Relaxed structures from a DFT study of Te on O's site in HfO2 (P21/c)

They can include metastable forms and reference structures, such as a clean host or a free molecule. Learned potentials proposed many of the starting structures, and made any amorphous part.

A periodic cell (Hf48O95Te, charge +2), relaxed in HSE06:
144
Lattice="-4.2463 10.3485 -5.2284 4.2463 10.3485 5.2284 11.134 -5.1742 -5.2284" pbc="T T T"
Hf 7.593 7.783 -8.905
O 6.131 6.465 -7.919
O 6.566 3.82 -7.685
O 6.648 9.14 -7.727
O 8.521 1.679 -7.079
O 8.475 7.009 -7.065
O 3.369 6.907 -7.018
Hf -0.008 7.978 -6.763
Hf 5.043 2.768 -6.74
Hf 5.087 7.953 -6.727
Hf 7.304 0.203 -6.336
Hf 2.206 5.382 -6.316
Hf 7.329 10.595 -6.297
Hf 7.243 5.305 -6.214
O 3.989 9.518 -6.051
O 9.063 9.486 -6.081
O 9.027 -0.871 -6.032
O 3.918 4.291 -6.008
O 8.964 4.124 -5.894
O -1.107 9.589 -5.929
O 10.877 6.503 -5.402
O 0.725 11.674 -5.392
O 11.044 -3.786 -5.32
O 5.752 1.334 -5.35
O 10.879 1.362 -5.349
O 0.626 6.481 -5.333
O 5.726 6.493 -5.3
O 5.759 11.691 -5.33
O 10.879 11.672 -5.349
O 1.313 8.902 -5.208
O 6.212 3.85 -5.078
O 6.256 9.007 -5.112
O 8.056 0.919 -4.453
O 8.097 6.073 -4.467
O 2.942 5.991 -4.407
O 2.917 11.163 -4.412
O 8.079 11.219 -4.439
Hf 9.727 -0.142 -4.152
Hf 0.067 10.133 -4.222
Hf 9.777 10.104 -4.158
Hf 4.653 4.946 -4.099
Hf 9.808 4.949 -4.146
Hf 4.681 10.124 -4.125
Hf 9.783 15.293 -4.104
Hf 6.899 2.407 -3.692
Hf 12.027 2.389 -3.71
Hf 1.823 7.473 -3.687
Hf 6.893 7.541 -3.692
Hf 12.023 7.546 -3.71
Hf 11.967 12.618 -3.718
Hf 6.876 12.717 -3.707
Hf 1.872 12.781 -3.704
O -1.608 8.489 -3.569
O -1.637 13.71 -3.52
O 8.619 -1.693 -3.41
O 3.485 3.43 -3.39
O 3.524 8.593 -3.428
O 8.608 8.631 -3.416
O 3.55 13.827 -3.402
O 8.576 13.812 -3.428
O 8.593 3.525 -3.346
Te -2.287 10.491 -3.175
O 0.37 11.644 -2.767
O 5.352 1.276 -2.745
O 10.449 1.284 -2.731
O 0.206 6.415 -2.718
O 5.328 6.423 -2.705
O 10.468 6.429 -2.738
O 10.417 11.546 -2.734
O 5.307 11.598 -2.722
O 5.321 16.809 -2.723
O 5.816 -1.235 -2.538
O 0.679 3.908 -2.49
O 5.799 3.922 -2.483
O 10.957 3.928 -2.515
O 0.738 9.071 -2.534
O 5.814 9.086 -2.491
O 10.935 9.068 -2.52
O 0.667 14.291 -2.524
O 5.832 14.282 -2.501
O 7.683 1.729 -1.829
O 12.754 1.738 -1.808
O 2.527 6.882 -1.797
O 7.657 6.865 -1.823
O 12.79 6.882 -1.824
O 7.606 12.033 -1.833
O 2.564 12.098 -1.786
O 2.502 17.28 -1.775
O 2.499 1.707 -1.714
Hf -0.907 2.818 -1.539
Hf 4.232 2.807 -1.526
Hf 9.385 2.84 -1.52
Hf -0.897 7.933 -1.526
Hf 4.251 7.965 -1.519
Hf 9.362 7.969 -1.534
Hf -0.85 13.188 -1.545
Hf 4.272 13.152 -1.505
Hf 6.558 0.223 -1.18
Hf 1.317 0.158 -1.148
Hf 1.334 5.392 -1.089
Hf 6.469 5.388 -1.074
Hf 11.61 5.396 -1.09
Hf 6.452 10.544 -1.072
Hf 1.374 10.584 -1.091
Hf 1.347 15.738 -1.095
O 3.059 4.324 -0.821
O 8.171 4.292 -0.761
O 13.35 4.329 -0.791
O 3.071 9.482 -0.815
O 8.169 9.456 -0.785
O 3.069 14.666 -0.819
O 4.889 6.491 -0.1
O 10.036 6.51 -0.116
O 4.894 11.67 -0.094
O 5.363 3.837 0.114
O 0.18 3.937 0.1
O 10.511 3.858 0.102
O 0.246 9.032 0.079
O 5.363 9.002 0.126
O 10.495 9.021 0.099
O 0.234 14.181 0.087
O 5.371 14.173 0.128
O 0.27 19.366 0.131
O 2.05 6.025 0.817
O 7.216 6.062 0.816
O 12.356 6.071 0.798
O 2.065 11.214 0.794
O 7.199 11.224 0.822
O 2.032 16.321 0.81
Hf 3.788 4.965 1.068
Hf 8.951 4.987 1.085
Hf 3.788 10.134 1.074
Hf 8.923 10.144 1.082
Hf 3.791 15.301 1.079
Hf 6.026 7.541 1.531
Hf 11.154 7.564 1.52
Hf 6.01 12.713 1.547
O 2.624 8.626 1.808
O 2.622 13.786 1.805
O 7.718 8.668 1.859
O 4.449 6.44 2.499
O 4.452 11.582 2.51
O 4.934 9.098 2.734
Hf 3.339 7.964 3.696

A periodic cell (Hf48O95Te), relaxed in HSE06:
144
Lattice="-4.2463 10.3485 -5.2284 4.2463 10.3485 5.2284 11.134 -5.1742 -5.2284" pbc="T T T"
Hf 7.785 7.616 -8.995
O 6.208 6.368 -7.987
O 6.631 9.191 -7.809
O 6.606 3.812 -7.721
O 8.512 1.709 -7.027
O 3.404 6.873 -7.039
Hf 5.146 7.943 -6.763
Hf 0.011 7.998 -6.751
Hf 7.331 0.188 -6.325
Hf 2.219 5.383 -6.32
Te 8.272 7.351 -6.259
Hf 2.217 10.53 -6.309
Hf 7.41 10.581 -6.345
Hf 7.097 5.049 -6.197
O 9.362 9.811 -6.164
O 9.066 -0.871 -6.037
O 3.917 4.27 -6.027
O 8.962 4.261 -5.981
O 3.915 9.435 -6.044
O -1.193 9.489 -5.998
O 5.747 1.27 -5.356
O 5.789 11.665 -5.356
O 10.896 -3.813 -5.347
O 10.885 1.344 -5.34
O 5.627 6.402 -5.306
O 0.65 6.521 -5.347
O 11.026 6.556 -5.342
O 0.647 11.673 -5.338
O 10.965 11.761 -5.307
O 1.115 9.024 -5.104
O 6.178 9.028 -5.101
O 6.116 3.697 -5.047
O 8.03 0.813 -4.403
O 2.9 6.008 -4.388
O -2.178 11.248 -4.363
O 2.958 11.194 -4.431
O 8.072 11.185 -4.423
Hf 9.818 10.157 -4.169
Hf 9.784 -0.193 -4.145
Hf 9.705 4.939 -4.094
Hf 4.618 4.954 -4.082
Hf 4.675 10.102 -4.145
Hf -0.453 10.161 -4.127
Hf 9.768 15.298 -4.143
O 7.818 5.681 -4.036
Hf 1.841 12.728 -3.764
Hf 12.015 2.407 -3.709
Hf 6.903 7.503 -3.705
Hf 12.055 7.536 -3.688
Hf 1.764 7.554 -3.693
Hf 6.861 12.703 -3.731
Hf 12.032 12.73 -3.685
Hf 6.891 2.312 -3.65
O 3.559 13.77 -3.464
O 8.63 -1.749 -3.429
O 8.675 3.305 -3.439
O 3.468 3.431 -3.387
O 3.482 8.62 -3.41
O 8.633 8.63 -3.446
O -1.655 8.678 -3.377
O -1.526 13.777 -3.42
O 8.586 13.77 -3.437
O 5.316 1.23 -2.714
O 10.471 1.283 -2.728
O 5.287 6.42 -2.694
O 10.431 6.437 -2.748
O 0.193 6.451 -2.718
O 5.3 11.585 -2.735
O 10.444 11.577 -2.731
O 0.247 11.663 -2.734
O 5.328 16.777 -2.73
O 0.879 14.408 -2.584
O 5.815 -1.267 -2.506
O 0.689 3.936 -2.499
O 5.791 3.898 -2.483
O 10.908 3.947 -2.515
O 0.665 9.125 -2.495
O 5.799 9.07 -2.503
O 10.951 9.08 -2.519
O 5.82 14.263 -2.507
O 2.5 1.715 -1.78
O 7.628 1.708 -1.768
O 12.718 1.824 -1.788
O 2.497 6.914 -1.791
O 12.765 6.897 -1.81
O 7.583 12.023 -1.838
O 2.495 12.12 -1.8
O 2.541 17.292 -1.819
O 7.593 6.978 -1.749
Hf -0.888 2.812 -1.538
Hf 4.227 2.798 -1.506
Hf 9.374 2.776 -1.525
Hf -0.905 7.991 -1.515
Hf 4.24 7.961 -1.525
Hf 9.352 7.984 -1.54
Hf 9.258 13.047 -1.534
Hf 4.246 13.156 -1.528
Hf -0.458 13.288 -1.54
Hf 1.324 0.218 -1.062
Hf 1.331 5.407 -1.084
Hf 6.478 5.389 -1.111
Hf 11.576 5.394 -1.1
Hf 6.428 10.527 -1.087
Hf 1.373 10.558 -1.066
Hf 1.403 15.841 -1.069
O 3.056 4.328 -0.803
O 8.203 4.325 -0.847
O 13.317 4.339 -0.825
O 3.08 9.487 -0.801
O 8.18 9.495 -0.815
O 3.1 14.7 -0.822
O 4.894 6.506 -0.104
O 10.008 6.501 -0.128
O 4.884 11.675 -0.116
O 5.375 3.839 0.088
O 10.495 3.836 0.097
O 0.254 3.867 0.094
O 0.203 9.039 0.101
O 5.377 9.009 0.118
O 10.487 8.993 0.1
O 0.383 14.246 0.121
O 5.376 14.178 0.114
O 0.24 19.41 0.142
O 2.059 6.049 0.827
O 7.196 6.024 0.813
O 12.303 6.026 0.796
O 2.118 11.209 0.828
O 7.194 11.217 0.799
O 2.134 16.444 0.811
Hf 3.804 4.994 1.073
Hf 8.934 4.974 1.07
Hf 3.813 10.134 1.102
Hf 8.915 10.127 1.072
Hf 3.823 15.314 1.087
Hf 6.032 7.549 1.518
Hf 11.154 7.543 1.527
Hf 6.014 12.708 1.536
O 2.623 8.634 1.8
O 7.744 8.639 1.811
O 2.639 13.81 1.801
O 4.447 6.482 2.514
O 4.449 11.609 2.509
O 4.937 9.112 2.742
Hf 3.358 7.997 3.702

A periodic cell (Hf48O95Te, charge -1, net moment 1 μB), relaxed in HSE06:
144
Lattice="-4.2463 10.3485 -5.2284 4.2463 10.3485 5.2284 11.134 -5.1742 -5.2284" pbc="T T T"
Hf 7.802 7.619 -8.978
O 6.215 6.369 -7.983
O 6.64 9.185 -7.793
O 6.608 3.815 -7.729
O 8.515 1.697 -7.035
O 3.406 6.873 -7.037
Hf 5.157 7.943 -6.76
Hf -0.016 7.988 -6.748
Hf 7.332 0.186 -6.323
Hf 2.217 5.384 -6.317
Te 8.334 7.323 -6.25
Hf 2.218 10.529 -6.304
Hf 7.401 10.589 -6.323
Hf 7.097 5.058 -6.211
O 9.29 9.824 -6.121
O 9.067 -0.876 -6.028
O 8.95 4.236 -5.973
O 3.922 4.276 -6.032
O 3.918 9.433 -6.05
O -1.198 9.49 -5.997
O 5.75 1.269 -5.354
O 10.9 -3.812 -5.339
O 10.883 1.339 -5.34
O 5.631 6.403 -5.313
O 0.648 6.52 -5.348
O 11.049 6.565 -5.329
O 0.641 11.673 -5.348
O 5.774 11.674 -5.349
O 10.939 11.761 -5.305
O 6.12 3.696 -5.06
O 1.111 9.023 -5.099
O 6.175 9.026 -5.101
O 8.037 0.811 -4.403
O 2.904 6.01 -4.39
O 2.962 11.185 -4.441
O 8.053 11.197 -4.395
O -2.166 11.262 -4.364
Hf 9.805 10.155 -4.16
Hf 9.791 -0.198 -4.138
Hf 9.707 4.948 -4.103
Hf 4.622 4.954 -4.09
Hf 4.669 10.106 -4.145
Hf -0.441 10.165 -4.115
Hf 9.772 15.297 -4.144
O 7.811 5.676 -4.028
Hf 1.817 12.731 -3.758
Hf 6.896 2.315 -3.657
Hf 12.016 2.406 -3.71
Hf 6.908 7.506 -3.714
Hf 12.044 7.536 -3.694
Hf 1.759 7.552 -3.692
Hf 6.851 12.711 -3.721
Hf 12.038 12.718 -3.697
O 3.599 13.733 -3.488
O 8.634 -1.75 -3.425
O 8.677 3.307 -3.441
O 3.468 3.431 -3.397
O 3.481 8.618 -3.412
O 8.627 8.631 -3.432
O -1.658 8.684 -3.373
O -1.521 13.824 -3.413
O 8.584 13.775 -3.433
O 5.319 1.231 -2.718
O 10.465 1.283 -2.732
O 0.192 6.445 -2.72
O 5.287 6.42 -2.703
O 10.422 6.439 -2.741
O 0.26 11.636 -2.737
O 5.309 11.576 -2.728
O 10.444 11.579 -2.726
O 1.023 14.402 -2.69
O 5.325 16.773 -2.729
O 5.805 -1.272 -2.498
O 0.689 3.931 -2.496
O 5.796 3.898 -2.507
O 10.906 3.954 -2.517
O 0.668 9.109 -2.489
O 5.798 9.069 -2.501
O 10.939 9.077 -2.495
O 5.829 14.268 -2.501
O 2.501 1.715 -1.783
O 7.628 1.709 -1.773
O 12.705 1.838 -1.786
O 2.501 6.908 -1.798
O 12.765 6.893 -1.807
O 7.58 12.034 -1.822
O 2.512 12.108 -1.807
O 2.519 17.285 -1.826
O 7.59 6.983 -1.75
Hf -0.445 13.396 -1.569
Hf -0.889 2.809 -1.535
Hf 4.232 2.798 -1.519
Hf 9.374 2.778 -1.528
Hf -0.906 7.989 -1.515
Hf 4.238 7.967 -1.528
Hf 9.351 7.982 -1.53
Hf 9.263 13.049 -1.536
Hf 4.243 13.156 -1.533
Hf 1.325 0.22 -1.061
Hf 1.331 5.406 -1.085
Hf 6.481 5.387 -1.128
Hf 11.575 5.396 -1.098
Hf 6.428 10.526 -1.084
Hf 1.36 10.58 -1.071
Hf 1.349 15.787 -1.086
O 8.211 4.332 -0.86
O 3.052 4.324 -0.812
O 13.317 4.342 -0.82
O 3.075 9.482 -0.8
O 8.183 9.499 -0.81
O 3.095 14.678 -0.817
O 4.904 6.508 -0.117
O 10.011 6.503 -0.122
O 4.889 11.677 -0.114
O 5.376 3.835 0.036
O 10.499 3.839 0.096
O 0.258 3.867 0.104
O 0.197 9.039 0.103
O 5.378 9.008 0.119
O 10.486 8.994 0.115
O 5.379 14.181 0.117
O 0.243 19.41 0.14
O 0.401 14.267 0.18
O 7.199 6.018 0.801
O 12.306 6.029 0.801
O 2.07 6.062 0.813
O 2.137 11.224 0.824
O 7.193 11.214 0.807
O 2.135 16.453 0.8
Hf 3.831 5.004 1.053
Hf 8.928 4.965 1.07
Hf 3.811 10.133 1.098
Hf 8.914 10.125 1.08
Hf 3.805 15.311 1.077
Hf 6.032 7.536 1.524
Hf 11.152 7.541 1.536
Hf 6.009 12.711 1.535
O 2.614 8.644 1.803
O 7.741 8.634 1.809
O 2.638 13.811 1.813
O 4.419 6.494 2.494
O 4.45 11.609 2.512
O 4.934 9.115 2.743
Hf 3.356 7.992 3.702

A periodic cell (Hf48O95Te, charge +2), relaxed in DD-r2SCAN (22% exact exchange):
144
Lattice="-4.2408 10.328 -5.2028 4.2408 10.328 5.2028 11.0645 -5.164 -5.2028" pbc="T T T"
Hf 7.53 7.764 -8.865
O 6.073 6.446 -7.876
O 6.514 3.81 -7.65
O 6.597 9.121 -7.693
O 8.448 1.689 -7.034
O 3.316 6.914 -6.963
O 8.407 6.996 -7.024
Hf 4.999 2.758 -6.706
Hf 5.041 7.933 -6.691
Hf -0.03 7.957 -6.728
Hf 7.248 0.198 -6.305
Hf 2.173 5.367 -6.285
Hf 7.27 10.568 -6.266
Hf 7.189 5.291 -6.185
O 9.01 9.479 -6.068
O 8.978 -0.852 -6.019
O 3.894 4.303 -5.997
O 3.968 9.522 -6.041
O 8.904 4.118 -5.865
O -1.108 9.582 -5.914
O 10.799 6.487 -5.37
O 0.704 11.659 -5.363
O 10.96 -3.785 -5.288
O 5.702 1.331 -5.319
O 10.802 1.358 -5.316
O 0.6 6.47 -5.302
O 5.677 6.48 -5.27
O 10.801 11.648 -5.317
O 5.705 11.667 -5.297
O 1.297 8.879 -5.189
O 6.167 3.837 -5.056
O 6.214 8.985 -5.091
O 7.989 0.895 -4.41
O 2.895 5.953 -4.365
O 8.032 6.045 -4.43
O 2.862 11.107 -4.364
O 8.01 11.175 -4.401
Hf 0.067 10.116 -4.201
Hf 9.669 -0.142 -4.129
Hf 4.618 4.937 -4.078
Hf 9.748 4.939 -4.123
Hf 4.643 10.105 -4.103
Hf 9.717 10.085 -4.138
Hf 9.722 15.265 -4.085
Hf 6.851 2.404 -3.673
Hf 11.954 2.385 -3.691
Hf 1.801 7.458 -3.671
Hf 6.845 7.528 -3.674
Hf 11.95 7.533 -3.693
Hf 11.891 12.594 -3.699
Hf 6.828 12.692 -3.689
Hf 1.848 12.759 -3.687
O -1.608 8.473 -3.563
O -1.63 13.662 -3.52
O 8.58 -1.712 -3.41
O 3.47 3.401 -3.391
O 3.512 8.549 -3.431
O 8.567 8.594 -3.415
O 3.542 13.769 -3.409
O 8.537 13.761 -3.43
O 8.551 3.498 -3.338
Te -2.281 10.466 -3.17
O 5.31 1.27 -2.728
O 10.381 1.277 -2.712
O 0.188 6.4 -2.702
O 5.286 6.405 -2.686
O 10.401 6.414 -2.719
O 10.348 11.521 -2.715
O 0.357 11.621 -2.747
O 5.263 11.57 -2.703
O 5.28 16.771 -2.704
O 5.784 -1.232 -2.53
O 0.672 3.901 -2.483
O 5.767 3.915 -2.474
O 10.901 3.921 -2.507
O 0.733 9.053 -2.524
O 5.781 9.068 -2.483
O 10.879 9.052 -2.514
O 0.662 14.262 -2.518
O 5.801 14.255 -2.493
O 7.62 1.748 -1.795
O 12.67 1.752 -1.78
O 2.49 6.89 -1.768
O 7.597 6.871 -1.794
O 12.705 6.887 -1.797
O 7.545 12.029 -1.804
O 2.529 12.097 -1.755
O 2.467 1.72 -1.69
O 2.466 17.266 -1.747
Hf -0.907 2.806 -1.53
Hf 4.207 2.798 -1.518
Hf 9.334 2.83 -1.508
Hf -0.896 7.915 -1.516
Hf 4.225 7.944 -1.51
Hf 9.312 7.948 -1.526
Hf 4.247 13.121 -1.496
Hf -0.849 13.154 -1.54
Hf 6.52 0.218 -1.178
Hf 1.307 0.154 -1.143
Hf 1.32 5.377 -1.085
Hf 6.431 5.372 -1.068
Hf 11.546 5.381 -1.085
Hf 6.413 10.518 -1.067
Hf 1.363 10.559 -1.084
Hf 1.334 15.702 -1.09
O 3.054 4.334 -0.835
O 8.143 4.306 -0.774
O 13.294 4.339 -0.807
O 3.069 9.484 -0.83
O 8.139 9.456 -0.799
O 3.066 14.659 -0.835
O 4.856 6.48 -0.094
O 9.978 6.497 -0.11
O 4.862 11.648 -0.087
O 5.34 3.829 0.11
O 10.465 3.847 0.098
O 0.184 3.921 0.094
O 0.25 9.01 0.075
O 5.342 8.981 0.121
O 10.448 8.999 0.094
O 0.237 14.148 0.081
O 5.349 14.143 0.123
O 0.271 19.322 0.125
O 2.025 5.99 0.832
O 7.165 6.025 0.835
O 12.28 6.036 0.813
O 2.041 11.168 0.81
O 7.149 11.179 0.836
O 2.01 16.273 0.822
Hf 3.77 4.956 1.064
Hf 8.91 4.978 1.082
Hf 3.773 10.115 1.071
Hf 8.881 10.125 1.077
Hf 3.774 15.273 1.075
Hf 5.996 7.527 1.524
Hf 11.1 7.55 1.513
Hf 5.981 12.69 1.538
O 2.629 8.586 1.781
O 7.698 8.629 1.833
O 2.626 13.737 1.777
O 4.426 6.422 2.493
O 4.429 11.557 2.504
O 4.921 9.08 2.715
Hf 3.332 7.943 3.68

A periodic cell (Hf48O95Te), relaxed in DD-r2SCAN (22% exact exchange):
144
Lattice="-4.2408 10.328 -5.2028 4.2408 10.328 5.2028 11.0645 -5.164 -5.2028" pbc="T T T"
Hf 7.722 7.604 -8.95
O 6.145 6.355 -7.937
O 6.581 9.174 -7.772
O 6.556 3.81 -7.688
O 8.436 1.726 -6.975
O 3.351 6.884 -6.985
Hf 5.099 7.929 -6.728
Hf -0.007 7.982 -6.717
Hf 7.274 0.188 -6.292
Hf 2.187 5.372 -6.288
Hf 2.185 10.511 -6.279
Hf 7.354 10.558 -6.312
Hf 7.039 5.046 -6.172
Te 8.221 7.334 -6.226
O 9.307 9.803 -6.147
O 9.017 -0.845 -6.022
O 3.896 4.286 -6.015
O 8.904 4.268 -5.958
O 3.891 9.443 -6.033
O -1.193 9.491 -5.986
O 10.819 -3.802 -5.311
O 5.698 1.275 -5.322
O 10.809 1.346 -5.307
O 5.58 6.399 -5.272
O 0.624 6.513 -5.314
O 10.953 6.543 -5.307
O 5.737 11.647 -5.323
O 0.621 11.656 -5.308
O 10.889 11.74 -5.274
O 1.1 9.008 -5.083
O 6.136 9.016 -5.08
O 6.074 3.692 -5.026
O 7.964 0.794 -4.36
O 8.008 11.147 -4.386
O 2.913 11.154 -4.389
O 2.858 5.979 -4.346
O -2.192 11.212 -4.329
Hf 9.725 -0.187 -4.122
Hf 4.582 4.949 -4.058
Hf 9.644 4.939 -4.073
Hf -0.461 10.146 -4.106
Hf 4.641 10.09 -4.124
Hf 9.76 10.141 -4.147
Hf 9.709 15.273 -4.122
O 7.757 5.666 -3.991
Hf 11.943 2.408 -3.689
Hf 1.742 7.546 -3.673
Hf 6.854 7.497 -3.683
Hf 11.985 7.526 -3.667
Hf 1.821 12.709 -3.748
Hf 6.815 12.684 -3.712
Hf 11.96 12.71 -3.666
Hf 6.845 2.317 -3.632
O 3.546 13.725 -3.465
O 8.592 -1.764 -3.431
O 8.634 3.287 -3.436
O 3.454 3.406 -3.388
O -1.646 8.647 -3.374
O 3.468 8.586 -3.41
O 8.587 8.606 -3.433
O -1.518 13.737 -3.419
O 8.547 13.727 -3.437
O 5.275 1.23 -2.695
O 10.406 1.279 -2.707
O 0.177 6.439 -2.698
O 5.246 6.41 -2.674
O 10.365 6.428 -2.727
O 0.236 11.637 -2.717
O 5.259 11.563 -2.715
O 10.377 11.555 -2.711
O 5.287 16.745 -2.71
O 0.872 14.384 -2.577
O 5.784 -1.258 -2.497
O 0.684 3.933 -2.491
O 5.758 3.895 -2.474
O 10.852 3.946 -2.508
O 0.659 9.11 -2.486
O 5.768 9.057 -2.495
O 10.895 9.069 -2.51
O 5.789 14.241 -2.499
O 2.466 1.736 -1.752
O 12.636 1.841 -1.759
O 2.464 6.926 -1.761
O 12.683 6.907 -1.78
O 7.523 12.026 -1.809
O 2.459 12.124 -1.77
O 2.509 17.28 -1.792
O 7.57 1.732 -1.738
O 7.536 6.987 -1.719
Hf -0.888 2.806 -1.526
Hf 4.201 2.793 -1.498
Hf 9.324 2.772 -1.516
Hf 4.215 7.945 -1.515
Hf -0.907 7.976 -1.504
Hf 9.302 7.97 -1.528
Hf 9.211 13.022 -1.524
Hf 4.221 13.13 -1.519
Hf -0.452 13.259 -1.533
Hf 1.312 0.217 -1.057
Hf 1.318 5.397 -1.078
Hf 6.443 5.378 -1.108
Hf 11.513 5.383 -1.094
Hf 1.361 10.535 -1.06
Hf 6.391 10.506 -1.081
Hf 1.391 15.809 -1.065
O 8.175 4.34 -0.859
O 3.052 4.344 -0.817
O 13.263 4.354 -0.838
O 3.078 9.494 -0.815
O 8.15 9.502 -0.824
O 3.096 14.694 -0.835
O 4.864 6.498 -0.098
O 9.952 6.494 -0.12
O 4.852 11.658 -0.109
O 5.354 3.833 0.083
O 10.45 3.829 0.092
O 0.258 3.86 0.089
O 0.206 9.023 0.098
O 5.356 8.991 0.114
O 10.441 8.977 0.097
O 0.387 14.217 0.118
O 5.355 14.151 0.109
O 0.244 19.37 0.137
O 2.037 6.02 0.842
O 7.15 5.995 0.826
O 12.229 5.996 0.812
O 2.096 11.168 0.846
O 7.145 11.177 0.816
O 2.111 16.396 0.824
Hf 3.789 4.991 1.07
Hf 8.894 4.97 1.067
Hf 3.799 10.119 1.099
Hf 8.874 10.114 1.071
Hf 3.809 15.29 1.084
Hf 6.005 7.539 1.51
Hf 11.102 7.534 1.519
Hf 5.984 12.69 1.529
O 2.629 8.598 1.774
O 7.726 8.603 1.785
O 2.645 13.766 1.778
O 4.427 6.469 2.507
O 4.427 11.586 2.505
O 4.926 9.097 2.724
Hf 3.351 7.979 3.687

A periodic cell (Hf48O95Te, charge -1, net moment 1 μB), relaxed in DD-r2SCAN (22% exact exchange):
144
Lattice="-4.2408 10.328 -5.2028 4.2408 10.328 5.2028 11.0645 -5.164 -5.2028" pbc="T T T"
Hf 7.739 7.609 -8.934
O 6.153 6.359 -7.935
O 6.593 9.17 -7.756
O 6.559 3.815 -7.696
O 8.44 1.714 -6.984
O 3.354 6.886 -6.982
Hf 5.111 7.93 -6.725
Hf -0.034 7.971 -6.714
Hf 7.276 0.188 -6.288
Hf 2.186 5.376 -6.285
Hf 2.187 10.511 -6.275
Hf 7.342 10.569 -6.289
Hf 7.039 5.055 -6.185
Te 8.287 7.303 -6.22
O 9.228 9.816 -6.096
O 9.018 -0.85 -6.012
O 3.902 4.296 -6.02
O 3.896 9.442 -6.04
O -1.197 9.492 -5.985
O 8.891 4.241 -5.948
O 10.825 -3.8 -5.304
O 5.702 1.275 -5.32
O 10.808 1.344 -5.307
O 5.586 6.402 -5.279
O 0.623 6.514 -5.314
O 10.978 6.553 -5.293
O 0.618 11.657 -5.319
O 5.723 11.658 -5.316
O 10.863 11.742 -5.274
O 1.096 9.008 -5.078
O 6.137 9.015 -5.08
O 6.078 3.692 -5.039
O 7.972 0.795 -4.36
O 2.919 11.145 -4.4
O 7.987 11.162 -4.355
O 2.862 5.983 -4.348
O -2.177 11.23 -4.332
Hf 9.733 -0.19 -4.115
Hf 4.587 4.951 -4.067
Hf 9.648 4.95 -4.082
Hf 4.638 10.096 -4.124
Hf 9.745 10.142 -4.134
Hf -0.449 10.154 -4.094
Hf 9.714 15.274 -4.123
O 7.75 5.662 -3.982
Hf 11.945 2.409 -3.69
Hf 1.738 7.546 -3.673
Hf 6.862 7.501 -3.693
Hf 11.975 7.527 -3.67
Hf 1.801 12.713 -3.746
Hf 6.806 12.695 -3.702
Hf 11.967 12.7 -3.678
Hf 6.852 2.321 -3.639
O 3.587 13.691 -3.49
O 8.597 -1.762 -3.426
O 8.637 3.292 -3.438
O 3.456 3.407 -3.4
O 3.468 8.585 -3.414
O 8.582 8.608 -3.418
O -1.649 8.658 -3.369
O 8.546 13.733 -3.433
O -1.513 13.79 -3.411
O 5.28 1.232 -2.7
O 10.401 1.281 -2.71
O 0.176 6.436 -2.7
O 5.247 6.411 -2.685
O 10.357 6.432 -2.718
O 0.254 11.617 -2.723
O 5.269 11.555 -2.708
O 10.378 11.561 -2.705
O 1.022 14.382 -2.688
O 5.285 16.743 -2.708
O 5.775 -1.262 -2.489
O 0.685 3.93 -2.488
O 5.764 3.897 -2.5
O 10.851 3.954 -2.51
O 0.662 9.098 -2.479
O 5.768 9.058 -2.494
O 10.882 9.068 -2.482
O 5.797 14.248 -2.493
O 2.469 1.737 -1.757
O 12.624 1.856 -1.758
O 2.469 6.921 -1.769
O 12.684 6.905 -1.775
O 7.521 12.041 -1.79
O 2.481 12.111 -1.78
O 2.487 17.271 -1.801
O 7.57 1.735 -1.744
O 7.533 6.995 -1.72
Hf -0.437 13.378 -1.561
Hf -0.887 2.806 -1.523
Hf 4.208 2.793 -1.512
Hf 9.324 2.777 -1.519
Hf -0.907 7.977 -1.503
Hf 4.214 7.954 -1.519
Hf 9.301 7.97 -1.517
Hf 9.216 13.025 -1.526
Hf 4.22 13.131 -1.524
Hf 1.314 0.22 -1.057
Hf 1.319 5.399 -1.08
Hf 6.449 5.378 -1.127
Hf 11.514 5.386 -1.091
Hf 6.392 10.508 -1.078
Hf 1.349 10.561 -1.065
Hf 1.336 15.755 -1.081
O 8.184 4.35 -0.872
O 3.049 4.341 -0.828
O 13.264 4.357 -0.832
O 3.073 9.49 -0.813
O 8.154 9.509 -0.82
O 3.09 14.67 -0.828
O 4.876 6.502 -0.113
O 9.957 6.497 -0.113
O 4.859 11.661 -0.107
O 5.357 3.829 0.028
O 10.454 3.835 0.091
O 0.263 3.862 0.099
O 0.202 9.024 0.099
O 5.357 8.992 0.114
O 10.44 8.979 0.113
O 5.359 14.156 0.112
O 0.248 19.372 0.135
O 0.402 14.24 0.186
O 2.05 6.038 0.826
O 7.153 5.991 0.813
O 12.233 6 0.818
O 2.117 11.187 0.841
O 7.144 11.174 0.824
O 2.115 16.408 0.812
Hf 3.818 5.002 1.046
Hf 8.889 4.964 1.067
Hf 3.798 10.119 1.095
Hf 8.874 10.114 1.079
Hf 3.791 15.289 1.074
Hf 6.005 7.528 1.515
Hf 11.1 7.534 1.529
Hf 5.981 12.693 1.528
O 2.62 8.611 1.778
O 7.724 8.599 1.783
O 2.644 13.77 1.792
O 4.399 6.48 2.486
O 4.429 11.588 2.508
O 4.924 9.1 2.724
Hf 3.35 7.976 3.686
